Relaxed crystal structures

EuBrF (Pnma), relaxed in r2SCAN:
{"group": "Pnma", "cell": {"a": 7.301, "b": 4.098, "c": 9.111}, "sites": [["Eu", "4c", 0.2996, 0.25, 0.0889], ["F", "4c", 0.1265, 0.25, 0.462], ["Br", "4c", 0.0223, 0.25, 0.8212]]}

EuClF (Pnma), relaxed in r2SCAN:
{"group": "Pnma", "cell": {"a": 7.087, "b": 4.108, "c": 7.886}, "sites": [["Eu", "4c", 0.2917, 0.25, 0.1081], ["F", "4c", 0.1407, 0.25, 0.4357], ["Cl", "4c", 0.0173, 0.25, 0.8238]]}

EuClF (P-62m), relaxed in r2SCAN:
{"group": "P-62m", "cell": {"a": 6.851, "c": 4.208}, "sites": [["Eu", "1b", 0, 0, 0.5], ["Eu", "2c", "1/3", "2/3", 0], ["F", "3f", 0.2564, 0, 0], ["Cl", "3g", 0.5812, 0, 0.5]]}
